Relaxed structures: R32 Ni3S2(10-11) on Pa-3 SrN2O6(100)

4 cells of Ni3S2(10-11) on 1 of SrN2O6(100), with [01-1-1] along [010]; the film is strained by −4.0% and −4.9% in the plane and +4.9% along its normal. The learned potential PET-MAD placed the film on the substrate, for up to three pairs of terminations. DFT then relaxed up to 6 Å on each side of the interface, with the rest of the substrate held and the rest of the film rigid, and the same atoms of each slab alone.

The interface (20 N, 36 Ni, 60 O, 24 S and 10 Sr atoms), relaxed in r2SCAN+rVV10:
150
Lattice="7.684 0 0 0 7.684 0 0 0 46.08" pbc="T T F"
O 5.632 3.276 7.079
O 5.904 7.111 7.077
O 7.386 2.014 7.312
O 4.137 5.858 7.32
N 6.281 2.42 7.69
N 5.249 6.259 7.692
O 5.785 1.939 8.772
O 5.745 5.778 8.775
Sr 7.615 0.006 9.015
O 2.247 1.552 8.991
Sr 3.914 3.849 9.017
O 1.594 5.395 8.995
N 2.687 1.147 10.093
N 1.154 4.989 10.097
O 2.175 0.143 10.639
O 1.659 3.982 10.64
O 3.623 1.745 10.658
O 0.217 5.588 10.663
O 5.991 0.169 11.124
O 5.527 4.004 11.132
O 7.496 1.721 11.173
O 4.031 5.565 11.172
N 6.476 1.188 11.66
N 5.048 5.03 11.661
O 5.94 1.676 12.678
O 5.586 5.518 12.678
Sr 3.842 0 12.847
Sr 0 3.842 12.847
O 2.098 2.166 13.015
O 1.744 6.008 13.015
N 2.646 2.646 14.042
N 1.195 6.488 14.042
O 3.674 2.098 14.523
O 0.168 5.94 14.523
O 2.166 3.674 14.591
O 1.676 7.516 14.591
O 6.008 3.674 14.945
O 5.518 7.516 14.945
O 7.516 2.098 15.013
O 4.011 5.94 15.013
N 6.488 2.646 15.493
N 5.037 6.488 15.493
O 5.94 2.166 16.521
O 5.586 6.008 16.521
Sr 0 0 16.689
Sr 3.842 3.842 16.689
O 2.098 1.676 16.857
O 1.744 5.518 16.857
N 2.646 1.195 17.884
N 1.195 5.037 17.884
O 2.166 0.168 18.433
O 3.674 1.744 18.365
O 1.676 4.011 18.433
O 0.168 5.586 18.365
O 6.008 0.168 18.787
O 5.518 4.011 18.787
O 7.516 1.744 18.855
O 4.011 5.586 18.855
N 6.488 1.195 19.335
N 5.037 5.037 19.335
O 5.94 1.676 20.363
O 5.586 5.518 20.363
Sr 3.842 0 20.531
Sr 0 3.842 20.531
O 2.109 2.169 20.723
O 1.732 6.018 20.722
N 2.643 2.656 21.746
N 1.19 6.509 21.74
O 3.665 2.114 22.235
O 0.158 5.974 22.213
O 2.163 3.678 22.28
O 1.674 7.527 22.282
O 7.476 2.032 22.644
O 4.057 5.871 22.635
O 6.098 3.7 22.725
O 5.429 7.545 22.725
N 6.58 2.662 23.24
N 4.949 6.502 23.234
O 6.147 2.252 24.347
O 5.382 6.092 24.342
Sr 3.917 3.786 24.354
Sr 7.606 7.624 24.352
O 1.79 1.944 24.54
O 2.03 5.739 24.479
N 2.435 1.264 25.389
N 1.42 5.114 25.393
O 3.649 1.437 25.546
O 0.203 5.262 25.556
O 1.786 0.412 26.075
O 2.116 4.349 26.136
S 3.833 2.883 28.126
S 7.626 2.865 28.064
Ni 1.863 3.814 28.13
S 3.851 6.709 28.099
S 7.641 6.724 28.102
Ni 1.896 7.647 28.143
Ni 5.729 3.775 28.23
Ni 5.74 7.621 28.223
Ni 3.794 0.983 29.177
Ni 7.624 1.003 29.171
Ni 3.782 4.83 29.186
Ni 7.614 4.838 29.171
S 1.904 0.969 30.24
S 1.894 4.812 30.244
S 5.741 0.968 30.272
Ni 0.902 2.9 30.25
Ni 4.721 2.879 30.315
S 5.738 4.808 30.276
Ni 0.897 6.742 30.261
Ni 4.724 6.722 30.306
Ni 1.886 0.042 32.301
Ni 5.733 0.035 32.308
S 3.807 2.895 32.338
S 7.662 2.891 32.312
Ni 1.885 3.881 32.299
Ni 5.734 3.878 32.312
S 3.808 6.738 32.335
S 7.661 6.734 32.317
Ni 3.796 1.018 33.389
Ni 7.638 1.018 33.389
Ni 3.796 4.86 33.389
Ni 7.638 4.86 33.389
S 1.924 1.004 34.461
S 5.766 1.004 34.461
Ni 0.939 2.925 34.468
Ni 4.781 2.925 34.468
S 1.924 4.846 34.461
S 5.766 4.846 34.461
Ni 0.939 6.767 34.468
Ni 4.781 6.767 34.468
Ni 1.953 0.111 36.486
Ni 5.795 0.111 36.486
S 0.029 2.932 36.522
S 3.871 2.932 36.522
Ni 1.953 3.953 36.486
Ni 5.795 3.953 36.486
S 0.029 6.774 36.522
S 3.871 6.774 36.522
Ni 0 1.037 37.618
Ni 3.842 1.037 37.618
Ni 0 4.879 37.618
Ni 3.842 4.879 37.618
Ni 1.08 2.921 38.55
Ni 4.922 2.921 38.55
Ni 1.08 6.763 38.55
Ni 4.922 6.763 38.55
S 1.96 0.996 38.728
S 5.802 0.996 38.728
S 1.96 4.838 38.728
S 5.802 4.838 38.728

The strained slab of R32 Ni3S2(10-11) alone (36 Ni and 24 S atoms), relaxed in r2SCAN+rVV10:
60
Lattice="7.684 0 0 0 7.684 0 0 0 24" pbc="T T F"
S 3.827 3.038 6.667
S 7.669 3.038 6.667
S 3.827 6.88 6.667
S 7.669 6.88 6.667
Ni 1.899 0.074 6.836
Ni 5.741 0.074 6.836
Ni 1.899 3.916 6.836
Ni 5.741 3.916 6.836
Ni 3.786 1.153 7.778
Ni 7.628 1.153 7.778
Ni 3.786 4.995 7.778
Ni 7.628 4.995 7.778
S 1.897 1.13 8.867
S 5.739 1.13 8.867
Ni 0.878 3.045 8.905
Ni 4.72 3.045 8.905
S 1.897 4.972 8.867
S 5.739 4.972 8.867
Ni 0.878 6.887 8.905
Ni 4.72 6.887 8.905
Ni 1.887 0.209 10.921
Ni 5.729 0.209 10.921
S 3.812 3.064 10.941
S 7.654 3.064 10.941
Ni 1.887 4.051 10.921
Ni 5.729 4.051 10.921
S 3.812 6.906 10.941
S 7.654 6.906 10.941
Ni 3.798 1.19 12.007
Ni 7.64 1.19 12.007
Ni 3.798 5.032 12.007
Ni 7.64 5.032 12.007
S 1.926 1.177 13.079
S 5.768 1.177 13.079
Ni 0.941 3.098 13.086
Ni 4.783 3.098 13.086
S 1.926 5.019 13.079
S 5.768 5.019 13.079
Ni 0.941 6.94 13.086
Ni 4.783 6.94 13.086
Ni 1.955 0.283 15.104
Ni 5.797 0.283 15.104
S 0.031 3.105 15.14
S 3.873 3.105 15.14
Ni 1.955 4.125 15.104
Ni 5.797 4.125 15.104
S 0.031 6.947 15.14
S 3.873 6.947 15.14
Ni 0.002 1.209 16.236
Ni 3.844 1.209 16.236
Ni 0.002 5.051 16.236
Ni 3.844 5.051 16.236
Ni 1.082 3.093 17.168
Ni 4.924 3.093 17.168
Ni 1.082 6.935 17.168
Ni 4.924 6.935 17.168
S 1.962 1.169 17.346
S 5.804 1.169 17.346
S 1.962 5.011 17.346
S 5.804 5.011 17.346
